BaSbAsP (Cm)

This crystal was modelled from BaAs2P (C2/m; itself a constructed crystal) by replacing 50% of the As by Sb in an ordered pattern.

Method
The geometry is from HSE06 (VASP, 520 eV cutoff) under symmetry constraints. Values from r2SCAN (VASP) and the machine-learned potential PET-OMAD-S follow a separate relaxation.

Computing times, on virtual CPUs of a shared AMD EPYC server
Method | k-points | One run
HSE06 (VASP) | 2×2×3 | 5.5 min on 4 CPUs
r2SCAN (VASP) | 6×6×9 | 3.5 min on 12 CPUs
SCAN (VASP) | 6×6×9 | 8.9 min on 4 CPUs
r2SCAN0 (VASP) | 2×2×3 | 3.7 min on 16 CPUs
PET-OMAD-S | n/a | under 1 s on 1 CPU
One run is the wall time to compute the 8-atom cell from scratch, at fixed geometry with those k-points, plus any analysis of its bands, orbitals and charges, which differs between methods. Semilocal runs correct the energies, forces and stresses of HSE06 (VASP) and r2SCAN0 (VASP) for a coarse k-mesh, and a single run's time leaves them out.

Spin-orbit coupling is left out of the properties listed below, though the crystal holds Sb. The formation energy's elemental references include orthorhombic P. The HSE06 k-mesh is coarse, which can put its gap about 0.05 eV off.

Structure
The crystal is monoclinic (Cm). Its primitive cell in POSCAR format:
BaSbAsP
1.0
6.0861 -4.1534 -0.0088
6.0861 4.1534 -0.0088
-2.0619 0 4.6878
P Sb As Ba
2 2 2 2
Direct
0.4063 0.4063 0.0027
0.5914 0.5914 0.0328
0.8312 0.3547 0.7307
0.3547 0.8312 0.7307
0.1672 0.6309 0.2499
0.6309 0.1672 0.2499
0.1854 0.1854 0.3346
0.8328 0.8328 0.6686

Properties
Property | Method and value
Band gap (eV) | HSE06 gives 0.66, r2SCAN gives 0.40
Formation energy (eV/atom) | HSE06 gives −0.661, r2SCAN gives −0.701, PET-OMAD-S gives −0.559
Volume per atom (Å³) | HSE06 gives 29.61, r2SCAN gives 30.00, PET-OMAD-S gives 28.62
Bulk modulus (GPa) | PET-OMAD-S gives 36

In HSE06 the valence edge is mainly Sb p. r2SCAN0 typically makes a semiconductor's gap 0.7 eV too wide. The hybrid r2SCAN0 in the program VASP disagrees on the band gap, giving 1.51 eV. Local-orbital PBEsol in the program SIESTA disagrees on the band gap, giving 0.00 eV.

Stability
At 0 K, PET-OMAD-S finds no imaginary vibration in a supercell of 64 atoms. Its HSE06 energy of mixing from BaAs2P and BaSb2P in the C2/m structure is +14 meV/atom.